Relaxed structures from a DFT study of one Re atom on free-standing graphene with a divacancy

They can include metastable forms and reference structures, such as a clean host or a free molecule. Learned potentials proposed many of the starting structures, and made any amorphous part.

A slab (C70Re, net moment 3 μB), relaxed in r2SCAN+rVV10:
71
Lattice="14.7285 0 0 -7.3642 12.7552 0 0 0 14" pbc="T T F"
C 9.217 0.342 6.525
C 6.746 0.352 6.522
C 6.763 1.768 6.519
C 9.227 1.756 6.53
C 5.538 2.481 6.532
C 7.997 2.467 6.514
C 5.535 3.893 6.513
C 7.993 3.884 6.505
C 10.453 3.88 6.536
C 4.307 4.611 6.516
C 6.765 4.593 6.497
C 9.223 4.589 6.51
C 11.674 4.594 6.544
C -3.07 6.019 6.523
C -0.623 6.038 6.533
C 1.837 6.036 6.517
C 4.294 6.02 6.493
C 6.756 6.008 6.491
C 9.212 6.007 6.503
C -1.853 6.742 6.52
C 0.602 6.742 6.514
C 3.064 6.73 6.493
C 5.521 6.713 6.489
C 7.982 6.712 6.5
C 10.429 6.729 6.513
C 3.051 8.139 6.49
C 5.505 8.117 6.512
C 7.97 8.128 6.528
C -4.315 8.155 6.526
C -1.865 8.161 6.515
C 0.593 8.156 6.498
C 4.274 8.828 6.512
C -3.095 8.87 6.53
C -0.635 8.866 6.506
C 1.823 8.856 6.492
C 9.18 8.864 6.548
C -0.64 10.283 6.51
C 1.819 10.269 6.5
C -1.869 10.994 6.536
C 0.594 10.982 6.504
C 3.052 10.968 6.528
C -1.861 12.408 6.543
C 0.611 12.398 6.512
C 3.084 12.383 6.548
C 11.701 0.321 6.621
C 4.272 0.367 6.585
C 11.696 1.746 6.621
C 4.306 1.782 6.575
C 3.098 2.514 6.609
C 10.467 2.456 6.557
C -1.821 3.885 6.586
C 0.626 3.941 6.61
C 3.083 3.922 6.563
C -0.612 4.621 6.576
C 1.853 4.633 6.563
C 6.732 8.809 6.55
C 4.26 10.236 6.55
C 6.718 10.207 6.635
C -5.575 10.296 6.622
C -3.109 10.294 6.557
C 5.478 10.923 6.635
C -4.338 11.004 6.621
C 1.88 1.828 6.699
C 0.641 2.543 6.699
C 12.935 2.453 6.654
C 7.899 10.953 6.73
C 5.533 12.318 6.73
C -4.346 12.43 6.653
C 1.821 0.431 6.779
C -0.539 1.795 6.779
Re 7.35 12.733 7.511
